Crystal record: Na3TlTe3 (Pm-3m)

Na3TlTe3 was modelled from Li3TlTe3 (Pm-3m; itself a randomly generated crystal) by replacing Li by Na.

Method
The DFT code relaxed the cell in PBE, with the DFT code's soft PAW datasets, plane waves to 420 eV, Gaussian smearing of 0.1 eV. A copy was also relaxed with the machine-learned potential MACE-MPA-0 and r2SCAN.

Computing times, on virtual CPUs of a shared Intel Xeon (Granite Rapids) server
Method | k-points | One run
PBE | 7×7×7 | 40 s on 1 CPU
r2SCAN | 7×7×7 | 20 s on 1 CPU
MACE-MPA-0 | n/a | under 1 s on 1 CPU
One run is the wall time to compute the 7-atom cell from scratch, at fixed geometry with those k-points, plus any analysis of its bands, orbitals and charges, which differs between methods.

The density of states is a broadened average over interpolated bands, and can be 20% or more from the value at the Fermi level itself. The orbitals' densities at the program's own Fermi level add up to more than the PBE density of states. Two such values in three are over 10% too low, and some by half.

Structure
The crystal is cubic (Pm-3m). Its primitive cell in POSCAR format:
Na3TlTe3
1.0
4.463 2.5767 3.644
0 5.1534 -3.644
-4.463 2.5767 3.644
Na Te Tl
3 3 1
Direct
0 0.5 0
0 0 0.5
0.5 0 0
0 0.5 0.5
0.5 0.5 0
0.5 0 0.5
0.5 0.5 0.5

Properties
Property | PBE | MACE-MPA-0 | r2SCAN
Formation energy (eV/atom) | −0.515 | −0.582 | −0.647
Volume per atom (Å³) | 35.92 | 36.55 | 35.06
Bulk modulus (GPa) | 21 | 23 | 24
Density of states within 0.4 eV of E_F (states/eV per atom) | 0.49 | n/a | 0.43
Shear modulus (GPa) | 6 | 8 | 7

It has no band gap in PBE, and the states at the Fermi level are mainly Te p.

Stability
At 0 K, PBE finds no imaginary vibration at the zone centre, though MACE-MPA-0 finds a vibration that is very soft or unstable.